Relaxed point defects in NdB6 (Pm-3m)

Each is one defect in a periodic cell, named by the atoms that it adds and removes. Nearby atoms may have rearranged, and its site needn't be the most stable one. Unless it was free, the lattice is the bulk crystal's, which may come from another functional.

One interstitial H atom (B48HNd8), relaxed in r2SCAN with the lattice free:
57
Lattice="-8.2871 0 0 0 0 8.2509 8.2871 8.2871 8.2509" pbc="T T T"
B -6.194 0.816 2.049
B -2.08 0.816 2.049
B -4.963 2.048 2.049
B -3.312 2.048 2.049
B -0.828 2.027 2.049
B 0.84 2.027 2.049
B -6.214 2.068 3.284
B -2.06 2.068 3.284
B -6.206 2.059 4.937
B -2.069 2.059 4.937
B -6.21 0.819 6.175
B -2.064 0.819 6.175
B -4.966 2.064 6.175
B -3.309 2.064 6.175
B -0.823 2.061 6.175
B 0.836 2.061 6.175
B -2.067 3.305 6.175
B 2.08 3.305 6.175
B -2.067 4.964 6.175
B 2.08 4.964 6.175
B -6.206 2.059 7.413
B -2.069 2.059 7.413
B -2.069 6.21 7.413
B 2.082 6.21 7.413
Nd -4.137 4.134 8.234
Nd 0.006 4.134 8.271
B -6.214 2.068 9.065
B -2.06 2.068 9.065
B -2.06 6.201 9.065
B 2.073 6.201 9.065
B -2.101 3.3 10.3
B 2.113 3.3 10.3
H 0.006 4.134 10.3
B -2.101 4.968 10.3
B 2.113 4.968 10.3
B -0.828 6.241 10.3
B 0.84 6.241 10.3
B 3.325 6.221 10.3
B 4.975 6.221 10.3
B 2.093 7.453 10.3
B 6.207 7.453 10.3
B -2.06 6.201 11.535
B 2.073 6.201 11.535
Nd 0.006 4.134 12.33
Nd -4.137 4.134 12.366
Nd 0.006 8.278 12.366
Nd 4.15 8.278 12.405
B -2.069 6.21 13.188
B 2.082 6.21 13.188
B -0.823 6.208 14.426
B 0.836 6.208 14.426
B 3.321 6.205 14.426
B 4.978 6.205 14.426
B 2.077 7.449 14.426
B 6.223 7.449 14.426
Nd 4.15 8.278 16.447
Nd 0.006 8.278 16.485
